Relaxed structures from a DFT study of CH3CH2CH3 adsorbed on Mo(111)

They can include metastable forms and reference structures, such as a clean host or a free molecule. Learned potentials proposed many of the starting structures, and made any amorphous part.

A slab (C3H8Mo84), relaxed in rev-vdW-DF2 with the first 42 atoms held:
95
Lattice="11.7814 0 0 -5.8907 10.203 0 0 0 27.5" pbc="T T F"
Mo 9.257 0.486 6
Mo 1.683 1.943 6
Mo 5.891 3.401 6
Mo -1.683 4.859 6
Mo 2.525 6.316 6
Mo 6.732 7.774 6
Mo -0.841 9.231 6
Mo 6.732 0.972 6.909
Mo -0.841 2.429 6.909
Mo 3.366 3.887 6.909
Mo 7.574 5.344 6.909
Mo 0 6.802 6.909
Mo 4.208 8.26 6.909
Mo -3.366 9.717 6.909
Mo 0 0 7.818
Mo 4.208 1.458 7.818
Mo 8.415 2.915 7.818
Mo 0.842 4.373 7.818
Mo 5.049 5.83 7.818
Mo -2.525 7.288 7.818
Mo 1.683 8.745 7.818
Mo 9.257 0.486 8.727
Mo 1.683 1.943 8.727
Mo 5.891 3.401 8.727
Mo -1.683 4.859 8.727
Mo 2.525 6.316 8.727
Mo 6.732 7.774 8.727
Mo -0.841 9.231 8.727
Mo 6.732 0.972 9.636
Mo -0.841 2.429 9.636
Mo 3.366 3.887 9.636
Mo 7.574 5.344 9.636
Mo 0 6.802 9.636
Mo 4.208 8.26 9.636
Mo -3.366 9.717 9.636
Mo 0 0 10.545
Mo 4.208 1.458 10.545
Mo 8.415 2.915 10.545
Mo 0.842 4.373 10.545
Mo 5.049 5.83 10.545
Mo -2.525 7.288 10.545
Mo 1.683 8.745 10.545
Mo 9.257 0.487 11.466
Mo 1.685 1.945 11.465
Mo 5.891 3.401 11.465
Mo -1.682 4.86 11.465
Mo 2.525 6.316 11.467
Mo 6.734 7.774 11.466
Mo -0.843 9.232 11.465
Mo 6.73 0.966 12.401
Mo -0.842 2.423 12.401
Mo 3.364 3.881 12.402
Mo 7.573 5.34 12.402
Mo -0.001 6.799 12.401
Mo 4.205 8.257 12.405
Mo -3.37 9.713 12.4
Mo 11.779 0.001 13.276
Mo 4.203 1.455 13.289
Mo 8.41 2.915 13.286
Mo 0.833 4.372 13.289
Mo 5.044 5.828 13.284
Mo -2.526 7.29 13.289
Mo 1.676 8.745 13.277
Mo 9.25 0.485 14.276
Mo 1.673 1.937 14.298
Mo 5.881 3.397 14.302
Mo -1.691 4.858 14.303
Mo 2.513 6.313 14.294
Mo 6.73 7.773 14.293
Mo -0.841 9.229 14.3
Mo 6.733 0.964 15.024
Mo -0.849 2.417 15.024
Mo 3.353 3.883 15.023
Mo 7.567 5.348 15.021
Mo 0.001 6.806 15.029
Mo 4.204 8.252 15.01
Mo -3.378 9.717 15.027
Mo 4.199 1.452 15.739
Mo 8.403 2.918 15.733
Mo 0.826 4.367 15.739
Mo 5.039 5.824 15.731
Mo -2.527 7.287 15.74
Mo 0.002 0 15.769
Mo 1.662 8.738 15.766
H 10.619 0.559 17.84
H 5.335 9.044 17.935
H 2.245 9.9 17.877
H 2.831 8.181 17.973
C 4.998 9.925 18.524
C 2.571 9.086 18.562
H 11.735 0.058 19.141
H 1.717 8.833 19.206
C 3.782 9.551 19.375
H 9.381 0.219 19.985
H 4.068 8.756 20.084

A slab (C3H8Mo84), relaxed in rev-vdW-DF2 with the first 42 atoms held:
95
Lattice="11.7814 0 0 -5.8907 10.203 0 0 0 27.5" pbc="T T F"
Mo 9.257 0.486 6
Mo 1.683 1.943 6
Mo 5.891 3.401 6
Mo -1.683 4.859 6
Mo 2.525 6.316 6
Mo 6.732 7.774 6
Mo -0.841 9.231 6
Mo 6.732 0.972 6.909
Mo -0.841 2.429 6.909
Mo 3.366 3.887 6.909
Mo 7.574 5.344 6.909
Mo 0 6.802 6.909
Mo 4.208 8.26 6.909
Mo -3.366 9.717 6.909
Mo 0 0 7.818
Mo 4.208 1.458 7.818
Mo 8.415 2.915 7.818
Mo 0.842 4.373 7.818
Mo 5.049 5.83 7.818
Mo -2.525 7.288 7.818
Mo 1.683 8.745 7.818
Mo 9.257 0.486 8.727
Mo 1.683 1.943 8.727
Mo 5.891 3.401 8.727
Mo -1.683 4.859 8.727
Mo 2.525 6.316 8.727
Mo 6.732 7.774 8.727
Mo -0.841 9.231 8.727
Mo 6.732 0.972 9.636
Mo -0.841 2.429 9.636
Mo 3.366 3.887 9.636
Mo 7.574 5.344 9.636
Mo 0 6.802 9.636
Mo 4.208 8.26 9.636
Mo -3.366 9.717 9.636
Mo 0 0 10.545
Mo 4.208 1.458 10.545
Mo 8.415 2.915 10.545
Mo 0.842 4.373 10.545
Mo 5.049 5.83 10.545
Mo -2.525 7.288 10.545
Mo 1.683 8.745 10.545
Mo 9.257 0.487 11.466
Mo 1.684 1.945 11.466
Mo 5.892 3.4 11.466
Mo -1.683 4.859 11.466
Mo 2.523 6.317 11.465
Mo 6.735 7.776 11.464
Mo -0.841 9.232 11.466
Mo 6.73 0.967 12.403
Mo -0.843 2.424 12.403
Mo 3.367 3.885 12.405
Mo 7.57 5.34 12.4
Mo -0.002 6.798 12.402
Mo 4.207 8.253 12.399
Mo -3.367 9.713 12.402
Mo 4.202 1.458 13.288
Mo 8.411 2.917 13.287
Mo 0.839 4.372 13.288
Mo 5.045 5.831 13.26
Mo -2.529 7.286 13.288
Mo 1.681 8.745 13.288
Mo 5.883 10.201 13.287
Mo 9.248 0.486 14.303
Mo 1.674 1.94 14.301
Mo 5.882 3.404 14.292
Mo -1.687 4.858 14.303
Mo 2.524 6.314 14.291
Mo 6.723 7.767 14.292
Mo -0.848 9.229 14.302
Mo 6.723 0.976 15.023
Mo -0.847 2.425 15.022
Mo 3.364 3.889 15.025
Mo 7.559 5.346 15.024
Mo 0.002 6.798 15.024
Mo 4.207 8.247 15.024
Mo -3.377 9.709 15.022
Mo 4.194 1.451 15.736
Mo 8.41 2.914 15.737
Mo 0.833 4.365 15.737
Mo -2.533 7.282 15.738
Mo 1.674 8.745 15.738
Mo 5.878 10.196 15.739
Mo 5.056 5.846 15.779
H 5.447 4.831 17.756
H 4.029 6 17.8
C 4.771 5.432 18.423
H 3.396 3.757 18.635
H 6.162 7.112 18.567
C 5.613 6.42 19.224
C 3.983 4.438 19.27
H 6.349 5.886 19.843
H 4.662 3.833 19.89
H 3.289 4.967 19.942
H 4.974 7.019 19.891

A slab (C3H8Mo84), relaxed in rev-vdW-DF2 with the first 42 atoms held:
95
Lattice="11.7814 0 0 -5.8907 10.203 0 0 0 27.5" pbc="T T F"
Mo 9.257 0.486 6
Mo 1.683 1.943 6
Mo 5.891 3.401 6
Mo -1.683 4.859 6
Mo 2.525 6.316 6
Mo 6.732 7.774 6
Mo -0.841 9.231 6
Mo 6.732 0.972 6.909
Mo -0.841 2.429 6.909
Mo 3.366 3.887 6.909
Mo 7.574 5.344 6.909
Mo 0 6.802 6.909
Mo 4.208 8.26 6.909
Mo -3.366 9.717 6.909
Mo 0 0 7.818
Mo 4.208 1.458 7.818
Mo 8.415 2.915 7.818
Mo 0.842 4.373 7.818
Mo 5.049 5.83 7.818
Mo -2.525 7.288 7.818
Mo 1.683 8.745 7.818
Mo 9.257 0.486 8.727
Mo 1.683 1.943 8.727
Mo 5.891 3.401 8.727
Mo -1.683 4.859 8.727
Mo 2.525 6.316 8.727
Mo 6.732 7.774 8.727
Mo -0.841 9.231 8.727
Mo 6.732 0.972 9.636
Mo -0.841 2.429 9.636
Mo 3.366 3.887 9.636
Mo 7.574 5.344 9.636
Mo 0 6.802 9.636
Mo 4.208 8.26 9.636
Mo -3.366 9.717 9.636
Mo 0 0 10.545
Mo 4.208 1.458 10.545
Mo 8.415 2.915 10.545
Mo 0.842 4.373 10.545
Mo 5.049 5.83 10.545
Mo -2.525 7.288 10.545
Mo 1.683 8.745 10.545
Mo 9.256 0.487 11.465
Mo 1.683 1.945 11.466
Mo 5.892 3.402 11.465
Mo -1.682 4.857 11.466
Mo 2.524 6.317 11.465
Mo 6.732 7.774 11.467
Mo -0.84 9.232 11.466
Mo 6.732 0.968 12.402
Mo -0.843 2.423 12.401
Mo 3.363 3.882 12.402
Mo 7.574 5.34 12.402
Mo -0.004 6.797 12.4
Mo 4.206 8.257 12.402
Mo -3.369 9.71 12.405
Mo 11.775 0 13.278
Mo 4.204 1.457 13.284
Mo 8.412 2.915 13.289
Mo 0.832 4.373 13.289
Mo 5.043 5.828 13.285
Mo -2.528 7.285 13.276
Mo 1.679 8.742 13.289
Mo 9.255 0.483 14.299
Mo 1.672 1.944 14.294
Mo 5.886 3.397 14.302
Mo -1.693 4.862 14.3
Mo 2.517 6.313 14.302
Mo 6.725 7.771 14.277
Mo -0.845 9.226 14.293
Mo 6.729 0.965 15.022
Mo -0.847 2.421 15.027
Mo 3.355 3.88 15.021
Mo 7.569 5.349 15.026
Mo -0.016 6.801 15.028
Mo 4.21 8.258 15.025
Mo -3.369 9.716 15.01
Mo 4.199 1.454 15.732
Mo 8.406 2.912 15.739
Mo 0.829 4.373 15.74
Mo 5.035 5.819 15.733
Mo 1.678 8.737 15.739
Mo 11.764 0.004 15.765
Mo -2.524 7.278 15.769
H -3.816 7.147 17.799
H 5.975 8.876 17.828
H 1.263 0.041 18.046
H -2.63 8.518 18.005
C -3.287 7.797 18.535
C -5.23 9.474 18.571
H -2.648 7.146 19.148
H 5.823 9.994 19.21
C -4.321 8.546 19.379
H 6.839 7.812 19.918
H -3.797 9.135 20.15

A slab (C3H8Mo84), relaxed in rev-vdW-DF2 with the first 42 atoms held:
95
Lattice="11.7814 0 0 -5.8907 10.203 0 0 0 27.5" pbc="T T F"
Mo 9.257 0.486 6
Mo 1.683 1.943 6
Mo 5.891 3.401 6
Mo -1.683 4.859 6
Mo 2.525 6.316 6
Mo 6.732 7.774 6
Mo -0.841 9.231 6
Mo 6.732 0.972 6.909
Mo -0.841 2.429 6.909
Mo 3.366 3.887 6.909
Mo 7.574 5.344 6.909
Mo 0 6.802 6.909
Mo 4.208 8.26 6.909
Mo -3.366 9.717 6.909
Mo 0 0 7.818
Mo 4.208 1.458 7.818
Mo 8.415 2.915 7.818
Mo 0.842 4.373 7.818
Mo 5.049 5.83 7.818
Mo -2.525 7.288 7.818
Mo 1.683 8.745 7.818
Mo 9.257 0.486 8.727
Mo 1.683 1.943 8.727
Mo 5.891 3.401 8.727
Mo -1.683 4.859 8.727
Mo 2.525 6.316 8.727
Mo 6.732 7.774 8.727
Mo -0.841 9.231 8.727
Mo 6.732 0.972 9.636
Mo -0.841 2.429 9.636
Mo 3.366 3.887 9.636
Mo 7.574 5.344 9.636
Mo 0 6.802 9.636
Mo 4.208 8.26 9.636
Mo -3.366 9.717 9.636
Mo 0 0 10.545
Mo 4.208 1.458 10.545
Mo 8.415 2.915 10.545
Mo 0.842 4.373 10.545
Mo 5.049 5.83 10.545
Mo -2.525 7.288 10.545
Mo 1.683 8.745 10.545
Mo 9.255 0.487 11.465
Mo 1.685 1.946 11.465
Mo 5.891 3.402 11.466
Mo -1.683 4.859 11.466
Mo 2.525 6.317 11.466
Mo 6.734 7.771 11.465
Mo -0.841 9.232 11.465
Mo 6.73 0.967 12.403
Mo -0.842 2.421 12.404
Mo 3.365 3.882 12.403
Mo 7.572 5.339 12.402
Mo -0.002 6.797 12.403
Mo 4.207 8.257 12.4
Mo -3.37 9.713 12.399
Mo 4.202 1.455 13.288
Mo 8.412 2.914 13.288
Mo 0.835 4.37 13.287
Mo 5.043 5.83 13.288
Mo -2.529 7.289 13.288
Mo 1.681 8.743 13.288
Mo 5.886 10.201 13.259
Mo 9.255 0.483 14.291
Mo 1.674 1.935 14.291
Mo 5.883 3.399 14.303
Mo -1.691 4.858 14.303
Mo 2.517 6.312 14.303
Mo 6.723 7.776 14.294
Mo -0.845 9.23 14.303
Mo 6.734 0.968 15.023
Mo -0.845 2.418 15.023
Mo 3.355 3.878 15.024
Mo 7.565 5.347 15.022
Mo -0.007 6.799 15.023
Mo 4.21 8.262 15.026
Mo -3.382 9.714 15.025
Mo 4.201 1.45 15.737
Mo 8.406 2.915 15.737
Mo 0.828 4.368 15.737
Mo 5.037 5.827 15.739
Mo -2.533 7.288 15.739
Mo 1.675 8.737 15.738
Mo 5.892 10.177 15.778
H 10.696 0.068 17.744
H 0.623 0.745 17.838
C 11.533 0.365 18.436
H -1.059 2.375 18.644
H 6.44 8.539 18.579
C 6.078 9.345 19.236
C -0.762 1.527 19.28
H 5.237 8.951 19.826
H 10.145 1.218 19.873
H -4.891 9.608 19.93
H 0.017 1.874 19.976

A slab (C3H8Mo84), relaxed in rev-vdW-DF2 with the first 42 atoms held:
95
Lattice="11.7814 0 0 -5.8907 10.203 0 0 0 27.5" pbc="T T F"
Mo 9.257 0.486 6
Mo 1.683 1.943 6
Mo 5.891 3.401 6
Mo -1.683 4.859 6
Mo 2.525 6.316 6
Mo 6.732 7.774 6
Mo -0.841 9.231 6
Mo 6.732 0.972 6.909
Mo -0.841 2.429 6.909
Mo 3.366 3.887 6.909
Mo 7.574 5.344 6.909
Mo 0 6.802 6.909
Mo 4.208 8.26 6.909
Mo -3.366 9.717 6.909
Mo 0 0 7.818
Mo 4.208 1.458 7.818
Mo 8.415 2.915 7.818
Mo 0.842 4.373 7.818
Mo 5.049 5.83 7.818
Mo -2.525 7.288 7.818
Mo 1.683 8.745 7.818
Mo 9.257 0.486 8.727
Mo 1.683 1.943 8.727
Mo 5.891 3.401 8.727
Mo -1.683 4.859 8.727
Mo 2.525 6.316 8.727
Mo 6.732 7.774 8.727
Mo -0.841 9.231 8.727
Mo 6.732 0.972 9.636
Mo -0.841 2.429 9.636
Mo 3.366 3.887 9.636
Mo 7.574 5.344 9.636
Mo 0 6.802 9.636
Mo 4.208 8.26 9.636
Mo -3.366 9.717 9.636
Mo 0 0 10.545
Mo 4.208 1.458 10.545
Mo 8.415 2.915 10.545
Mo 0.842 4.373 10.545
Mo 5.049 5.83 10.545
Mo -2.525 7.288 10.545
Mo 1.683 8.745 10.545
Mo 9.257 0.486 11.466
Mo 1.684 1.944 11.466
Mo 5.891 3.402 11.465
Mo -1.682 4.859 11.466
Mo 2.525 6.317 11.466
Mo 6.731 7.775 11.465
Mo -0.84 9.233 11.465
Mo 6.73 0.968 12.402
Mo -0.843 2.425 12.404
Mo 3.364 3.882 12.402
Mo 7.574 5.342 12.403
Mo -0.004 6.797 12.405
Mo 4.205 8.256 12.402
Mo -3.368 9.712 12.4
Mo 11.778 0 13.288
Mo 4.201 1.455 13.288
Mo 8.409 2.915 13.287
Mo 0.838 4.372 13.285
Mo 5.045 5.83 13.287
Mo -2.531 7.289 13.274
Mo 1.678 8.744 13.287
Mo 9.25 0.484 14.303
Mo 1.675 1.942 14.304
Mo 5.881 3.398 14.301
Mo -1.691 4.859 14.287
Mo 2.519 6.316 14.301
Mo 6.728 7.773 14.296
Mo -0.851 9.228 14.296
Mo 6.723 0.966 15.023
Mo -0.849 2.432 15.024
Mo 3.36 3.883 15.023
Mo 7.57 5.345 15.022
Mo -0.01 6.801 15.021
Mo 4.205 8.257 15.023
Mo -3.37 9.707 15.026
Mo 4.198 1.453 15.741
Mo 8.403 2.909 15.739
Mo 0.841 4.371 15.74
Mo 5.042 5.825 15.738
Mo 1.673 8.74 15.738
Mo 5.881 10.202 15.74
Mo -2.548 7.303 15.767
H -1.528 6.677 17.773
H -2.498 4.336 17.96
H -3.311 6.649 18.202
H -0.053 4.749 18.314
C -2.289 6.395 18.544
C -2.153 4.907 18.847
C -0.719 4.506 19.168
H -0.628 3.428 19.362
H -2.066 7.029 19.416
H 8.955 4.631 19.675
H -0.328 5.053 20.04
